Relaxed point defects in Ag2CuSbTe4 (I-42m)

Each is one defect in a periodic cell, named by the atoms that it adds and removes. Nearby atoms may have rearranged, and its site needn't be the most stable one. Unless it was free, the lattice is the bulk crystal's, which may come from another functional.

One Ag vacancy (Ag11Cu6Sb6Te24), relaxed in r2SCAN+rVV10:
47
Lattice="3.0988 -9.2963 -6.3967 3.0988 9.2963 -6.3967 12.3951 24.7901 0" pbc="T T T"
Cu 6.259 0.114 -12.674
Te 10.951 10.947 -11.269
Te 17.123 23.41 -11.204
Ag 9.284 12.39 -9.626
Ag 12.417 15.499 -9.594
Ag 15.556 18.562 -9.59
Ag 9.25 6.069 -9.475
Ag 15.517 24.86 -9.447
Te 4.781 1.779 -8.113
Te 7.569 4.418 -8.103
Te 10.734 7.827 -7.983
Te 7.861 10.707 -7.974
Te 10.729 14.047 -7.969
Te 10.695 20.253 -7.982
Te 4.559 -4.54 -7.925
Te 4.486 7.908 -7.913
Te 14.057 16.95 -7.925
Te 14.09 23.08 -7.912
Cu 3.199 3.049 -6.522
Cu 9.179 3.165 -6.512
Sb 6.139 0.002 -6.413
Sb 6.204 6.207 -6.428
Cu 9.31 9.286 -6.403
Sb 6.193 12.357 -6.36
Sb 12.42 12.4 -6.395
Cu 9.296 15.501 -6.4
Sb 12.399 18.646 -6.366
Sb 12.406 24.775 -6.392
Cu 15.436 21.578 -6.287
Te 4.52 4.549 -4.866
Te 10.691 23.094 -4.883
Te 14.13 26.47 -4.894
Te 4.553 -1.735 -4.802
Te 7.852 7.881 -4.819
Te 10.762 10.705 -4.829
Te 7.859 14.062 -4.825
Te 10.761 16.912 -4.828
Te 4.41 10.996 -4.675
Te 14.161 20.03 -4.672
Ag 6.105 9.355 -3.301
Ag 12.476 21.707 -3.305
Ag 3.086 -0.04 -3.218
Ag 3.087 6.223 -3.208
Ag 9.31 12.383 -3.198
Ag 9.312 18.6 -3.204
Te 4.76 7.666 -1.563
Te 10.994 20.065 -1.6

One Te vacancy (Ag12Cu6Sb6Te23), relaxed in r2SCAN+rVV10:
47
Lattice="3.0988 -9.2963 -6.3967 3.0988 9.2963 -6.3967 12.3951 24.7901 0" pbc="T T T"
Cu 12.338 12.307 -12.635
Te 10.96 10.965 -10.994
Te 5.894 -0.19 -10.741
Ag 6.4 2.382 -9.823
Ag 12.197 15.671 -9.849
Ag 9.285 6.133 -9.681
Ag 9.137 12.628 -9.711
Ag 15.445 18.787 -9.617
Ag 15.813 24.708 -9.292
Te 8.128 4 -8.379
Te 13.93 17.023 -8.116
Te 4.658 -4.436 -8.022
Te 7.767 10.956 -7.977
Te 10.847 14.016 -8.024
Te 14.066 22.995 -7.995
Te 10.577 7.828 -7.93
Te 4.588 1.817 -7.614
Cu 15.266 15.433 -6.769
Sb 6.154 6.221 -6.581
Sb 12.343 18.678 -6.472
Sb 12.367 24.769 -6.475
Cu 3.106 -3.209 -6.358
Cu 9.08 9.351 -6.437
Cu 9.631 15.547 -6.388
Sb 12.529 12.557 -6.253
Cu 15.346 28.093 -6.258
Sb 6.2 0.033 -6.17
Sb 6.063 12.412 -6.244
Te 7.899 14.201 -5.08
Te 10.687 10.797 -5.001
Te 7.412 8.08 -4.863
Te 4.369 4.911 -4.804
Te 14.243 19.911 -4.782
Te 10.713 23.127 -4.846
Te 13.942 26.489 -4.839
Te 4.429 -1.669 -4.747
Te 11.099 16.828 -4.713
Ag 5.412 9.632 -3.531
Ag 9.232 12.473 -3.385
Ag 12.432 21.463 -3.35
Ag 3.042 0.113 -3.152
Ag 9.331 18.327 -3.204
Ag 3.161 6.641 -3.004
Te 7.081 11.31 -2.061
Te 1.318 -1.468 -1.699
Te 10.806 20.055 -1.573
Te 4.975 7.836 -1.287

One Cu vacancy (Ag12Cu5Sb6Te24), relaxed in r2SCAN+rVV10:
47
Lattice="3.0988 -9.2963 -6.3967 3.0988 9.2963 -6.3967 12.3951 24.7901 0" pbc="T T T"
Te 17.16 23.363 -11.381
Te 10.957 10.961 -11.236
Ag 6.241 3.049 -9.684
Ag 15.543 24.742 -9.668
Ag 9.295 6.194 -9.59
Ag 9.29 12.385 -9.583
Ag 12.472 15.553 -9.529
Ag 15.46 18.539 -9.508
Te 4.558 -4.517 -7.975
Te 4.532 1.665 -8.001
Te 7.858 4.492 -7.99
Te 7.847 10.721 -7.95
Te 10.749 14.055 -7.975
Te 10.696 20.277 -7.993
Te 14.08 23.143 -7.973
Te 10.724 7.857 -7.944
Te 4.534 7.858 -7.806
Te 14.063 16.932 -7.797
Cu 3.104 -3.103 -6.399
Sb 6.188 0.004 -6.415
Sb 6.208 6.167 -6.417
Cu 9.269 9.28 -6.37
Sb 6.219 12.422 -6.372
Sb 12.364 12.375 -6.354
Cu 9.31 15.529 -6.44
Sb 12.383 18.632 -6.426
Cu 9.307 21.708 -6.389
Sb 12.399 24.783 -6.378
Cu 15.488 27.865 -6.4
Te 4.533 10.727 -4.99
Te 4.523 -1.66 -4.821
Te 4.53 4.522 -4.835
Te 7.858 7.822 -4.805
Te 10.718 10.671 -4.786
Te 7.906 14.108 -4.836
Te 10.743 16.946 -4.849
Te 14.046 20.282 -4.821
Te 10.741 23.117 -4.794
Te 14.058 26.448 -4.798
Ag 3.044 6.25 -3.274
Ag 6.154 9.358 -3.276
Ag 9.307 12.406 -3.202
Ag 9.287 18.585 -3.199
Ag 3.044 -0.067 -3.139
Ag 12.449 21.731 -3.115
Te 4.75 7.655 -1.612
Te 10.937 20.03 -1.551
